Relaxed surfaces of Ca3Cu4Ge4 (Immm)

Miller indices refer to the conventional cell with roughly a = 4.3 Å, b = 6.7 Å, c = 14.1 Å. A slab's termination, or an adsorbate's site, needn't be the most stable one. Unless it was free, the lattice is the bulk crystal's, which may come from another functional.

A (001) slab with Ca2Cu4Ge2 beyond the crystal's formula (Ca5Cu8Ge6), relaxed in r2SCAN+rVV10:
19
Lattice="4.2363 0 0 0 6.7044 0 0 0 25.2742" pbc="T T F"
Ca 2.118 0 7.503
Cu 0 2.108 8.383
Cu 0 4.596 8.383
Ge 2.118 3.352 8.567
Ge 0 0 9.537
Cu 2.118 1.254 10.27
Cu 2.118 5.451 10.27
Ca 0 3.352 10.932
Ca 0 0 12.637
Ge 2.118 2.098 12.637
Ge 2.118 4.607 12.637
Ca 0 3.352 14.342
Cu 2.118 1.254 15.004
Cu 2.118 5.451 15.004
Ge 0 0 15.737
Ge 2.118 3.352 16.707
Cu 0 2.108 16.891
Cu 0 4.596 16.891
Ca 2.118 0 17.772

A (001) slab with Ca3Ge2 beyond the crystal's formula (Ca9Cu8Ge10), relaxed in r2SCAN+rVV10:
27
Lattice="4.2363 0 0 0 6.7044 0 0 0 32.3399" pbc="T T F"
Ca 2.118 0 7.519
Ge 0 1.259 9.18
Ge 0 5.445 9.18
Ca 2.118 3.352 9.346
Ca 2.118 0 11.016
Cu 0 2.101 11.6
Cu 0 4.603 11.6
Ge 2.118 3.352 12.327
Ge 0 0 13.133
Cu 2.118 1.25 13.818
Cu 2.118 5.455 13.818
Ca 0 3.352 14.392
Ca 0 0 16.17
Ge 2.118 2.113 16.17
Ge 2.118 4.591 16.17
Ca 0 3.352 17.948
Cu 2.118 1.25 18.522
Cu 2.118 5.455 18.522
Ge 0 0 19.207
Ge 2.118 3.352 20.012
Cu 0 2.101 20.74
Cu 0 4.603 20.74
Ca 2.118 0 21.324
Ca 2.118 3.352 22.994
Ge 0 1.259 23.16
Ge 0 5.445 23.16
Ca 2.118 0 24.821

A (001) slab with Ca4Cu4Ge2 beyond the crystal's formula (Ca16Cu20Ge18), relaxed in r2SCAN+rVV10:
54
Lattice="4.2363 0 0 0 13.4087 0 0 0 32.1677" pbc="T T F"
Ca 2.118 7.049 7.57
Ca 2.118 13.07 7.578
Cu 0 8.781 8.582
Ge 2.118 10.055 8.605
Cu 0 11.34 8.595
Ge 0 0.212 9.485
Ge 0 6.504 9.485
Cu 2.118 8.113 10.296
Cu 2.118 11.991 10.298
Cu 2.118 0.998 10.471
Ca 0 3.349 10.535
Cu 2.118 5.7 10.451
Ca 0 10.049 11.053
Ge 2.118 4.565 12.544
Ca 0 0.002 12.585
Ge 2.118 2.139 12.567
Ca 0 6.698 12.602
Ge 2.118 8.8 12.719
Ge 2.118 11.306 12.722
Ca 0 3.383 14.379
Ca 0 10.035 14.451
Cu 2.118 5.463 14.908
Cu 2.118 1.278 14.954
Cu 2.118 7.938 15.034
Cu 2.118 12.158 15.037
Ge 0 0.036 15.638
Ge 0 6.651 15.672
Ge 2.118 3.406 16.495
Ge 2.118 10.021 16.53
Cu 0 2.118 17.134
Cu 0 11.307 17.13
Cu 0 8.778 17.213
Cu 0 4.593 17.26
Ca 2.118 0.021 17.717
Ca 2.118 6.674 17.789
Ge 0 1.257 19.448
Ge 0 12.159 19.446
Ca 2.118 3.359 19.566
Ge 0 5.492 19.624
Ge 0 7.918 19.601
Ca 2.118 10.054 19.583
Ca 2.118 0.008 21.115
Ca 2.118 6.707 21.633
Cu 0 4.357 21.717
Cu 0 9.058 21.697
Cu 0 1.943 21.871
Cu 0 11.475 21.87
Ge 2.118 3.553 22.683
Ge 2.118 9.845 22.683
Ge 0 0.001 23.563
Cu 2.118 1.276 23.586
Cu 2.118 12.125 23.573
Ca 0 3.008 24.598
Ca 0 10.395 24.589

A (001) slab with CaCu2Ge2 beyond the crystal's formula (Ca10Cu14Ge14), relaxed in r2SCAN+rVV10:
38
Lattice="6.7044 0 0 0 8.4726 0 0 0 25.2742" pbc="T T F"
Ca 0.11 2.077 7.496
Ca 0.11 6.395 7.496
Ge 2.332 0 7.568
Cu 2.149 4.236 8.324
Cu 4.672 4.236 8.291
Cu 4.752 0 8.497
Ge 3.442 2.128 8.559
Ge 3.442 6.345 8.559
Ge 0.033 4.236 9.521
Ge 0.199 0 9.575
Cu 5.403 2.064 10.218
Cu 5.403 6.409 10.218
Cu 1.151 2.179 10.424
Cu 1.151 6.294 10.424
Ca 3.183 0 10.852
Ca 3.324 4.236 10.891
Ca 0 0 12.637
Ge 4.594 2.117 12.582
Ca 0 4.236 12.637
Ge 4.594 6.356 12.582
Ge 2.111 2.117 12.692
Ge 2.111 6.356 12.692
Ca 3.521 0 14.422
Ca 3.38 4.236 14.383
Cu 5.554 2.179 14.85
Cu 5.554 6.294 14.85
Cu 1.302 2.064 15.056
Cu 1.302 6.409 15.056
Ge 6.506 0 15.699
Ge 6.671 4.236 15.753
Ge 3.262 2.128 16.715
Ge 3.262 6.345 16.715
Cu 1.953 0 16.778
Cu 4.555 4.236 16.95
Cu 2.033 4.236 16.983
Ge 4.373 0 17.706
Ca 6.594 2.077 17.778
Ca 6.594 6.395 17.778

A (001) slab with Ca4 beyond the crystal's formula (Ca16Cu16Ge16), relaxed in r2SCAN+rVV10:
48
Lattice="4.2363 0 0 0 13.4087 0 0 0 32.3399" pbc="T T F"
Ca 2.118 0 7.467
Ge 0 1.283 9.104
Ge 0 12.126 9.104
Ca 2.118 3.293 9.352
Ca 2.118 10.115 9.352
Ca 2.118 0 10.992
Ca 2.118 6.704 11.027
Cu 0 2.133 11.51
Cu 0 11.276 11.51
Cu 0 4.611 11.8
Cu 0 8.797 11.8
Ge 2.118 3.338 12.266
Ge 2.118 10.07 12.266
Ge 0 0 13.095
Ge 0 6.704 13.076
Cu 2.118 5.442 13.793
Cu 2.118 7.966 13.793
Cu 2.118 1.225 13.857
Cu 2.118 12.184 13.857
Ca 0 3.292 14.404
Ca 0 10.117 14.404
Ge 2.118 4.593 16.144
Ge 2.118 8.815 16.144
Ca 0 0 16.177
Ge 2.118 2.111 16.196
Ca 0 6.704 16.163
Ge 2.118 11.298 16.196
Ca 0 3.412 17.936
Ca 0 9.996 17.936
Cu 2.118 1.262 18.547
Cu 2.118 5.479 18.483
Cu 2.118 7.929 18.483
Cu 2.118 12.147 18.547
Ge 0 6.704 19.245
Ge 0 0 19.264
Ge 2.118 3.366 20.074
Ge 2.118 10.043 20.074
Cu 0 2.093 20.54
Cu 0 11.316 20.54
Cu 0 4.571 20.83
Cu 0 8.837 20.83
Ca 2.118 0 21.313
Ca 2.118 6.704 21.348
Ca 2.118 3.411 22.988
Ca 2.118 9.998 22.988
Ge 0 5.422 23.236
Ge 0 7.987 23.236
Ca 2.118 6.704 24.873

A (001) slab with Ca6Cu4Ge2 beyond the crystal's formula (Ca12Cu12Ge10), relaxed in r2SCAN+rVV10:
34
Lattice="4.2363 0 0 0 13.4087 0 0 0 28.8071" pbc="T T F"
Ca 1.994 0 7.988
Ca 4.112 3.195 9.308
Ca 4.112 10.213 9.308
Ge 4.112 0 10.28
Cu 1.994 1.489 10.438
Cu 1.994 11.92 10.438
Ge 1.994 3.742 11.268
Ge 1.994 9.667 11.268
Cu 4.112 1.977 12.011
Cu 4.112 11.432 12.011
Cu 4.112 4.389 12.281
Cu 4.112 9.019 12.281
Ca 1.994 6.704 12.38
Ca 1.994 0 12.739
Ge 4.112 1.266 14.404
Ca 1.994 3.343 14.404
Ge 4.112 5.502 14.404
Ge 4.112 7.907 14.404
Ca 1.994 10.066 14.404
Ge 4.112 12.143 14.404
Ca 1.994 0 16.068
Ca 1.994 6.704 16.427
Cu 4.112 4.389 16.526
Cu 4.112 9.019 16.526
Cu 4.112 1.977 16.796
Cu 4.112 11.432 16.796
Ge 1.994 3.742 17.539
Ge 1.994 9.667 17.539
Cu 1.994 1.489 18.369
Cu 1.994 11.92 18.369
Ge 4.112 0 18.527
Ca 4.112 3.195 19.499
Ca 4.112 10.213 19.499
Ca 1.994 0 20.819

A (001) slab with Ca4Ge6 beyond the crystal's formula (Ca16Cu16Ge22), relaxed in r2SCAN+rVV10:
54
Lattice="6.7044 0 0 0 8.4726 0 0 0 32.3399" pbc="T T F"
Ca 0 6.354 7.507
Ge 0 2.118 7.891
Ge 1.258 0.017 9.193
Ge 5.447 0.017 9.193
Ca 3.352 2.118 9.173
Ge 1.258 4.219 9.193
Ge 5.447 4.219 9.193
Ca 3.352 6.354 9.318
Ca 0 2.118 11.051
Ca 0 6.354 11.063
Cu 2.097 0.03 11.582
Cu 4.607 0.03 11.582
Cu 2.097 4.207 11.582
Cu 4.607 4.207 11.582
Ge 3.352 2.118 12.271
Ge 3.352 6.354 12.279
Ge 0 0.01 13.137
Ge 0 4.226 13.137
Cu 1.254 2.118 13.827
Cu 5.451 2.118 13.827
Cu 1.244 6.354 13.84
Cu 5.461 6.354 13.84
Ca 3.352 4.249 14.37
Ca 3.352 8.46 14.37
Ca 0 0 16.17
Ge 2.119 2.118 16.152
Ge 4.585 2.118 16.152
Ca 0 4.236 16.17
Ge 2.119 6.354 16.188
Ge 4.585 6.354 16.188
Ca 3.352 0.012 17.97
Ca 3.352 4.224 17.97
Cu 1.244 2.118 18.5
Cu 5.461 2.118 18.5
Cu 1.254 6.354 18.513
Cu 5.451 6.354 18.513
Ge 0 4.247 19.203
Ge 0 8.462 19.203
Ge 3.352 2.118 20.061
Ge 3.352 6.354 20.069
Cu 2.097 4.266 20.758
Cu 4.607 4.266 20.758
Cu 2.097 8.443 20.758
Cu 4.607 8.443 20.758
Ca 0 2.118 21.277
Ca 0 6.354 21.289
Ca 3.352 2.118 23.021
Ge 1.258 4.253 23.147
Ge 5.447 4.253 23.147
Ge 1.258 8.456 23.147
Ge 5.447 8.456 23.147
Ca 3.352 6.354 23.167
Ge 0 6.354 24.449
Ca 0 2.118 24.833

A (001) slab with Ca3Ge6 beyond the crystal's formula (Ca6Cu4Ge10), relaxed in r2SCAN+rVV10:
20
Lattice="4.2363 0 0 0 6.7044 0 0 0 26.6185" pbc="T T F"
Ge 0 2.151 7.607
Ge 0 4.553 7.607
Ca 2.118 0 7.681
Ca 2.118 3.352 9.783
Ge 0 1.226 9.877
Ge 0 5.479 9.877
Ca 2.118 0 11.667
Cu 0 2.103 12.171
Cu 0 4.601 12.171
Ge 2.118 3.352 12.844
Ge 0 0 13.775
Cu 2.118 1.249 14.448
Cu 2.118 5.455 14.448
Ca 0 3.352 14.951
Ge 2.118 2.127 16.741
Ge 2.118 4.578 16.741
Ca 0 0 16.836
Ca 0 3.352 18.938
Ge 2.118 1.201 19.012
Ge 2.118 5.503 19.012
